Relaxed structures from a DFT study of interstitial H at the 30° Shockley partial in Si (Fd-3m)

They can include metastable forms and reference structures, such as a clean host or a free molecule. Learned potentials proposed many of the starting structures, and made any amorphous part.

The defect in the perfect supercell (HSi576, charge +1), relaxed in r2SCAN:
577
Lattice="20.0042 -18.8602 0 20.0042 18.8602 0 0 0 15.3993" pbc="T T T"
Si 20.005 -16.5 0.001
Si 22.228 -15.717 0.001
Si 15.56 -13.351 0.001
Si 22.226 -13.359 0.001
Si 17.784 -12.569 0
Si 24.449 -12.576 0.001
Si 11.113 -10.211 0
Si 17.782 -10.212 0
Si 24.447 -10.218 0.001
Si 13.337 -9.427 0
Si 20.005 -9.429 0
Si 26.67 -9.434 0.002
Si 13.336 -7.071 0
Si 20.004 -7.072 0
Si 26.667 -7.075 0
Si 8.89 -6.286 0
Si 15.559 -6.286 0
Si 22.227 -6.286 0
Si 28.893 -6.288 0.014
Si 8.891 -3.929 0
Si 15.559 -3.93 0
Si 22.225 -3.929 0
Si 35.565 -3.928 0.014
Si 4.446 -3.144 0
Si 11.114 -3.145 0
Si 17.782 -3.145 0
Si 24.447 -3.141 0.001
Si 4.444 -0.787 0
Si 11.113 -0.788 0
Si 17.782 -0.788 0
Si 24.447 -0.784 0
Si 37.788 -0.782 0.002
Si 31.109 -0.728 0.015
Si 0.003 0.002 0.001
Si 6.668 -0.003 0
Si 13.336 -0.005 0
Si 20.004 -0.001 0
Si 26.668 0.006 0.002
Si 33.345 0.021 0.008
Si 6.666 2.353 0
Si 13.337 2.352 0
Si 20.005 2.356 0
Si 26.671 2.363 0.001
Si 33.342 2.376 0.003
Si 8.889 3.135 0.001
Si 15.56 3.134 0
Si 22.226 3.144 0
Si 28.891 3.154 0.002
Si 35.567 3.154 0.002
Si 8.887 5.49 0.002
Si 15.563 5.49 0.002
Si 22.228 5.501 0
Si 28.894 5.51 0
Si 11.112 6.268 0.003
Si 17.784 6.281 0.001
Si 24.449 6.288 0
Si 31.117 6.292 0
Si 11.108 8.623 0.008
Si 17.786 8.638 0.002
Si 24.45 8.645 0
Si 13.345 9.372 0.015
Si 20.007 9.428 0
Si 26.672 9.433 0
Si 20.007 11.785 0.001
Si 26.672 11.789 0
Si 22.229 12.573 0
Si 22.227 14.93 0
Si 17.787 15.719 0
Si 31.082 -3.083 0.061
Si 13.372 11.727 0.061
Si 18.895 -15.714 1.926
Si 18.893 -13.357 1.925
Si 25.559 -13.362 1.926
Si 14.448 -12.568 1.926
Si 21.116 -12.573 1.925
Si 14.448 -10.211 1.925
Si 21.115 -10.216 1.925
Si 27.78 -10.222 1.927
Si 10.002 -9.427 1.925
Si 16.671 -9.428 1.925
Si 23.337 -9.431 1.926
Si 10.002 -7.071 1.925
Si 16.671 -7.071 1.925
Si 23.337 -7.074 1.925
Si 30.001 -7.084 1.933
Si 12.225 -6.286 1.925
Si 18.893 -6.287 1.925
Si 25.559 -6.287 1.927
Si 32.217 -6.289 1.933
Si 5.556 -3.929 1.925
Si 12.225 -3.93 1.925
Si 18.893 -3.93 1.925
Si 25.558 -3.929 1.925
Si 32.242 -3.927 1.933
Si 7.779 -3.144 1.925
Si 14.448 -3.145 1.925
Si 21.115 -3.143 1.925
Si 27.78 -3.141 1.928
Si 34.457 -3.132 1.933
Si 1.113 -0.785 1.926
Si 7.779 -0.788 1.925
Si 14.448 -0.789 1.925
Si 21.115 -0.786 1.925
Si 27.78 -0.781 1.925
Si 34.455 -0.775 1.929
Si 3.335 0 1.925
Si 10.002 -0.004 1.925
Si 16.671 -0.004 1.925
Si 23.337 0.002 1.926
Si 29.995 0.027 1.943
Si 36.678 0.006 1.927
Si 3.334 2.357 1.925
Si 10.001 2.352 1.926
Si 16.672 2.352 1.926
Si 23.338 2.359 1.925
Si 30.003 2.379 1.931
Si 36.676 2.364 1.926
Si 5.556 3.141 1.925
Si 12.225 3.134 1.926
Si 18.893 3.141 1.925
Si 25.559 3.147 1.926
Si 32.229 3.154 1.929
Si 12.225 5.49 1.929
Si 18.895 5.498 1.926
Si 25.561 5.504 1.925
Si 32.229 5.51 1.926
Si 7.778 6.28 1.926
Si 14.451 6.265 1.931
Si 21.116 6.286 1.925
Si 27.782 6.292 1.926
Si 14.459 8.617 1.943
Si 21.117 8.643 1.925
Si 27.783 8.649 1.925
Si 9.999 9.419 1.929
Si 16.674 9.426 1.925
Si 23.339 9.431 1.925
Si 16.674 11.785 1.928
Si 23.339 11.788 1.925
Si 18.896 12.574 1.925
Si 25.561 12.575 1.925
Si 18.895 14.931 1.927
Si 21.118 15.718 1.925
Si 22.227 -15.716 3.85
Si 15.559 -13.355 3.85
Si 22.226 -13.359 3.85
Si 17.782 -10.214 3.85
Si 24.448 -10.218 3.85
Si 20.004 -9.43 3.85
Si 13.336 -7.071 3.85
Si 20.004 -7.073 3.85
Si 8.89 -6.286 3.85
Si 15.559 -6.287 3.85
Si 22.227 -6.287 3.85
Si 8.89 -3.929 3.85
Si 15.559 -3.93 3.85
Si 22.226 -3.93 3.85
Si 4.446 -3.143 3.85
Si 11.114 -3.145 3.85
Si 17.782 -3.146 3.85
Si 4.445 -0.786 3.85
Si 11.114 -0.788 3.85
Si 17.783 -0.789 3.849
Si 6.668 -0.002 3.85
Si 20.004 -0.001 3.85
Si 6.667 2.355 3.85
Si 20.005 2.356 3.85
Si 8.89 3.139 3.85
Si 22.226 3.144 3.85
Si 22.228 5.501 3.85
Si 24.449 6.288 3.85
Si 24.45 8.646 3.85
Si 26.671 9.434 3.849
Si 26.672 11.79 3.85
Si 22.227 12.574 3.85
Si 22.228 14.931 3.85
Si 20.005 -16.501 3.85
Si 17.782 -12.571 3.85
Si 24.449 -12.575 3.85
Si 11.113 -10.211 3.85
Si 13.336 -9.427 3.85
Si 26.67 -9.433 3.851
Si 26.669 -7.076 3.851
Si 28.89 -6.288 3.854
Si 28.894 -3.93 3.85
Si 35.568 -3.928 3.854
Si 24.448 -3.142 3.851
Si 31.114 -3.14 3.853
Si 24.448 -0.785 3.85
Si 31.119 -0.781 3.851
Si 37.788 -0.783 3.851
Si 0.002 0.002 3.85
Si 13.336 -0.005 3.85
Si 26.669 0.003 3.851
Si 33.34 0.008 3.853
Si 13.337 2.351 3.851
Si 26.671 2.361 3.85
Si 33.341 2.365 3.851
Si 15.561 3.134 3.852
Si 35.564 3.148 3.85
Si 28.89 3.155 3.855
Si 8.89 5.496 3.85
Si 15.564 5.489 3.855
Si 28.893 5.511 3.852
Si 11.113 6.279 3.851
Si 17.783 6.284 3.85
Si 31.117 6.293 3.851
Si 11.114 8.637 3.852
Si 17.785 8.642 3.851
Si 13.335 9.425 3.851
Si 20.006 9.429 3.85
Si 13.339 11.785 3.853
Si 20.005 11.787 3.851
Si 15.56 12.575 3.85
Si 17.785 15.72 3.851
Si 18.894 -15.714 5.775
Si 18.893 -13.357 5.775
Si 25.56 -13.361 5.775
Si 14.448 -12.57 5.775
Si 21.116 -12.573 5.775
Si 14.448 -10.213 5.775
Si 21.115 -10.216 5.775
Si 27.782 -10.22 5.774
Si 10.002 -9.426 5.775
Si 16.671 -9.429 5.775
Si 23.337 -9.431 5.775
Si 10.002 -7.07 5.775
Si 16.671 -7.072 5.775
Si 23.337 -7.074 5.775
Si 30.006 -7.077 5.775
Si 12.225 -6.286 5.775
Si 18.893 -6.287 5.775
Si 25.558 -6.287 5.775
Si 32.226 -6.287 5.775
Si 5.556 -3.929 5.774
Si 12.225 -3.93 5.775
Si 18.893 -3.93 5.775
Si 25.56 -3.93 5.775
Si 32.232 -3.929 5.775
Si 7.779 -3.144 5.775
Si 14.448 -3.146 5.775
Si 21.115 -3.144 5.775
Si 27.782 -3.141 5.775
Si 34.452 -3.139 5.775
Si 1.112 -0.785 5.775
Si 7.779 -0.787 5.775
Si 14.448 -0.789 5.775
Si 21.115 -0.787 5.775
Si 27.783 -0.784 5.775
Si 34.454 -0.781 5.775
Si 3.335 0 5.775
Si 10.002 -0.003 5.775
Si 16.672 -0.006 5.775
Si 23.337 0.001 5.775
Si 30.004 0.004 5.775
Si 36.676 0.004 5.775
Si 16.674 2.349 5.775
Si 3.334 2.357 5.775
Si 10.002 2.354 5.775
Si 23.337 2.358 5.775
Si 30.006 2.363 5.775
Si 36.675 2.362 5.775
Si 5.557 3.142 5.775
Si 12.225 3.138 5.775
Si 18.894 3.141 5.775
Si 25.559 3.146 5.775
Si 32.228 3.15 5.775
Si 12.226 5.495 5.775
Si 18.895 5.499 5.775
Si 25.561 5.503 5.775
Si 32.229 5.507 5.775
Si 7.778 6.283 5.775
Si 14.448 6.281 5.775
Si 21.117 6.286 5.775
Si 27.78 6.295 5.774
Si 14.45 8.64 5.774
Si 21.117 8.643 5.774
Si 27.782 8.651 5.775
Si 10 9.425 5.775
Si 16.671 9.428 5.775
Si 23.339 9.431 5.775
Si 16.672 11.786 5.775
Si 23.338 11.788 5.775
Si 18.894 12.574 5.775
Si 25.56 12.575 5.775
Si 18.896 14.932 5.775
Si 21.118 15.718 5.775
Si 20.005 -16.501 7.699
Si 22.227 -15.716 7.699
Si 15.559 -13.355 7.699
Si 22.226 -13.359 7.699
Si 17.782 -12.571 7.699
Si 24.449 -12.575 7.699
Si 11.113 -10.211 7.699
Si 17.782 -10.214 7.699
Si 24.448 -10.218 7.699
Si 13.336 -9.427 7.699
Si 20.004 -9.43 7.699
Si 26.67 -9.433 7.698
Si 13.336 -7.071 7.699
Si 20.004 -7.073 7.7
Si 26.669 -7.076 7.699
Si 8.89 -6.286 7.7
Si 15.559 -6.287 7.7
Si 22.227 -6.287 7.7
Si 28.89 -6.288 7.695
Si 8.89 -3.929 7.699
Si 15.559 -3.93 7.7
Si 22.226 -3.93 7.7
Si 28.894 -3.93 7.699
Si 35.568 -3.928 7.695
Si 4.446 -3.143 7.7
Si 11.114 -3.145 7.699
Si 17.782 -3.146 7.7
Si 24.448 -3.142 7.699
Si 31.114 -3.14 7.697
Si 4.445 -0.786 7.699
Si 11.114 -0.788 7.699
Si 17.783 -0.789 7.7
Si 24.448 -0.785 7.699
Si 31.119 -0.78 7.698
Si 37.788 -0.783 7.698
Si 0.002 0.002 7.699
Si 6.668 -0.002 7.699
Si 13.336 -0.005 7.699
Si 20.004 -0.001 7.699
Si 26.669 0.003 7.698
Si 33.34 0.008 7.697
Si 6.667 2.355 7.699
Si 13.337 2.352 7.698
Si 20.005 2.356 7.699
Si 26.671 2.361 7.699
Si 33.341 2.365 7.699
Si 8.89 3.139 7.699
Si 15.561 3.134 7.697
Si 22.226 3.144 7.7
Si 35.564 3.148 7.699
Si 28.89 3.155 7.694
Si 8.89 5.496 7.699
Si 15.564 5.489 7.694
Si 22.228 5.501 7.699
Si 28.893 5.511 7.697
Si 11.113 6.279 7.699
Si 17.783 6.284 7.699
Si 24.449 6.288 7.699
Si 31.117 6.293 7.698
Si 11.114 8.636 7.697
Si 17.785 8.642 7.698
Si 24.45 8.646 7.699
Si 13.335 9.425 7.698
Si 20.006 9.429 7.699
Si 26.671 9.434 7.7
Si 13.339 11.785 7.696
Si 20.005 11.786 7.699
Si 26.672 11.79 7.7
Si 15.56 12.575 7.699
Si 22.227 12.574 7.7
Si 22.228 14.931 7.699
Si 17.785 15.72 7.699
Si 18.895 -15.714 9.624
Si 18.893 -13.357 9.624
Si 25.559 -13.362 9.624
Si 14.448 -12.568 9.623
Si 21.116 -12.573 9.624
Si 14.448 -10.211 9.624
Si 21.115 -10.216 9.624
Si 27.78 -10.222 9.623
Si 10.002 -9.427 9.624
Si 16.671 -9.428 9.624
Si 23.337 -9.431 9.623
Si 10.002 -7.071 9.624
Si 16.671 -7.071 9.624
Si 23.337 -7.074 9.625
Si 30.001 -7.084 9.616
Si 12.225 -6.286 9.624
Si 18.893 -6.287 9.625
Si 25.559 -6.287 9.623
Si 32.217 -6.288 9.616
Si 5.556 -3.929 9.624
Si 12.225 -3.93 9.624
Si 18.893 -3.93 9.624
Si 25.558 -3.929 9.624
Si 32.241 -3.927 9.616
Si 7.779 -3.144 9.624
Si 14.448 -3.145 9.624
Si 21.115 -3.143 9.624
Si 27.78 -3.141 9.621
Si 34.457 -3.132 9.616
Si 1.113 -0.785 9.623
Si 7.779 -0.788 9.624
Si 14.448 -0.789 9.624
Si 21.115 -0.786 9.624
Si 27.78 -0.781 9.624
Si 34.455 -0.775 9.62
Si 3.335 0 9.624
Si 10.002 -0.004 9.624
Si 16.671 -0.004 9.624
Si 23.337 0.002 9.624
Si 29.995 0.027 9.606
Si 36.678 0.006 9.623
Si 3.334 2.357 9.624
Si 10.001 2.352 9.623
Si 16.672 2.352 9.623
Si 23.338 2.359 9.624
Si 30.003 2.38 9.619
Si 36.676 2.364 9.623
Si 5.556 3.141 9.624
Si 12.225 3.134 9.623
Si 18.893 3.141 9.624
Si 25.559 3.147 9.623
Si 32.229 3.154 9.621
Si 12.225 5.49 9.621
Si 18.895 5.498 9.623
Si 25.561 5.504 9.624
Si 32.229 5.51 9.623
Si 7.778 6.28 9.623
Si 14.451 6.265 9.619
Si 21.116 6.286 9.624
Si 27.782 6.292 9.623
Si 14.459 8.618 9.606
Si 21.117 8.643 9.624
Si 27.783 8.649 9.624
Si 9.999 9.419 9.62
Si 16.674 9.426 9.624
Si 23.339 9.431 9.624
Si 16.674 11.785 9.621
Si 23.339 11.788 9.624
Si 18.896 12.574 9.624
Si 25.561 12.575 9.624
Si 18.895 14.931 9.623
Si 21.118 15.718 9.625
Si 20.005 -16.5 11.549
Si 22.228 -15.717 11.549
Si 15.56 -13.351 11.549
Si 22.226 -13.359 11.549
Si 17.784 -12.569 11.549
Si 24.449 -12.576 11.549
Si 11.113 -10.211 11.549
Si 17.782 -10.212 11.549
Si 24.446 -10.218 11.549
Si 13.337 -9.427 11.549
Si 20.005 -9.429 11.549
Si 26.67 -9.434 11.547
Si 13.336 -7.071 11.549
Si 20.004 -7.072 11.549
Si 26.667 -7.075 11.549
Si 8.89 -6.286 11.549
Si 15.559 -6.286 11.549
Si 22.227 -6.286 11.549
Si 28.893 -6.289 11.535
Si 8.891 -3.929 11.549
Si 15.559 -3.93 11.549
Si 22.225 -3.929 11.549
Si 35.565 -3.927 11.535
Si 4.446 -3.144 11.549
Si 11.114 -3.145 11.549
Si 17.782 -3.145 11.549
Si 24.447 -3.141 11.548
Si 31.082 -3.083 11.488
Si 4.445 -0.787 11.549
Si 11.113 -0.788 11.549
Si 17.782 -0.788 11.549
Si 24.447 -0.784 11.549
Si 37.788 -0.782 11.547
Si 31.109 -0.729 11.534
Si 0.003 0.002 11.549
Si 6.668 -0.003 11.549
Si 13.336 -0.005 11.549
Si 20.004 -0.001 11.549
Si 26.668 0.006 11.547
Si 33.345 0.021 11.541
Si 6.666 2.353 11.549
Si 13.337 2.352 11.549
Si 20.005 2.356 11.549
Si 26.67 2.363 11.549
Si 33.342 2.376 11.547
Si 8.889 3.135 11.549
Si 15.56 3.134 11.549
Si 22.226 3.144 11.549
Si 28.891 3.154 11.547
Si 35.567 3.154 11.548
Si 8.887 5.491 11.547
Si 15.563 5.49 11.547
Si 22.228 5.501 11.549
Si 28.894 5.51 11.549
Si 11.112 6.268 11.547
Si 17.784 6.281 11.549
Si 24.449 6.288 11.549
Si 31.117 6.292 11.549
Si 11.109 8.624 11.541
Si 17.786 8.638 11.547
Si 24.45 8.645 11.549
Si 13.345 9.373 11.534
Si 20.007 9.428 11.549
Si 26.672 9.433 11.549
Si 13.372 11.728 11.488
Si 20.007 11.785 11.548
Si 26.672 11.789 11.549
Si 22.229 12.573 11.549
Si 22.227 14.93 11.549
Si 17.787 15.719 11.549
Si 28.881 -3.928 11.555
Si 15.573 12.572 11.555
Si 18.901 -15.707 13.474
Si 18.896 -13.351 13.474
Si 25.553 -13.369 13.474
Si 14.448 -12.568 13.474
Si 21.119 -12.57 13.474
Si 14.448 -10.212 13.474
Si 21.116 -10.214 13.474
Si 27.761 -10.242 13.474
Si 10.002 -9.427 13.474
Si 16.671 -9.428 13.474
Si 23.339 -9.429 13.474
Si 10.002 -7.071 13.474
Si 16.671 -7.071 13.474
Si 23.337 -7.073 13.474
Si 29.936 -7.133 13.474
Si 32.229 -6.694 13.474
Si 12.225 -6.286 13.474
Si 18.893 -6.286 13.474
Si 25.56 -6.285 13.474
H 32.229 -5.108 13.478
Si 5.557 -3.929 13.474
Si 12.225 -3.93 13.474
Si 18.893 -3.93 13.474
Si 25.554 -3.928 13.474
Si 32.229 -3.522 13.474
Si 7.779 -3.144 13.474
Si 14.448 -3.145 13.474
Si 21.115 -3.143 13.474
Si 27.773 -3.133 13.474
Si 34.522 -3.083 13.474
Si 1.111 -0.786 13.474
Si 7.779 -0.788 13.474
Si 14.448 -0.789 13.474
Si 21.115 -0.786 13.474
Si 27.778 -0.775 13.474
Si 34.47 -0.729 13.474
Si 3.334 -0.002 13.474
Si 10.002 -0.004 13.474
Si 16.671 -0.004 13.474
Si 23.337 0.002 13.474
Si 29.996 0.02 13.474
Si 36.697 0.026 13.474
Si 3.331 2.354 13.474
Si 10.001 2.352 13.474
Si 16.672 2.352 13.474
Si 23.337 2.359 13.474
Si 30.003 2.376 13.474
Si 36.682 2.379 13.474
Si 5.553 3.135 13.474
Si 12.225 3.135 13.474
Si 18.893 3.14 13.474
Si 25.559 3.147 13.474
Si 32.229 3.153 13.474
Si 12.225 5.491 13.474
Si 18.895 5.498 13.474
Si 25.561 5.504 13.474
Si 32.229 5.51 13.474
Si 7.772 6.265 13.474
Si 14.451 6.268 13.474
Si 21.117 6.285 13.474
Si 27.782 6.292 13.474
Si 14.458 8.624 13.474
Si 21.117 8.643 13.474
Si 27.783 8.649 13.474
Si 9.984 9.373 13.474
Si 16.676 9.42 13.474
Si 23.339 9.43 13.474
Si 16.681 11.777 13.474
Si 23.339 11.787 13.474
Si 18.9 12.573 13.474
Si 25.561 12.574 13.474
Si 18.894 14.93 13.474
Si 21.117 15.717 13.474
Si 28.881 -3.927 15.393
Si 15.572 12.572 15.393
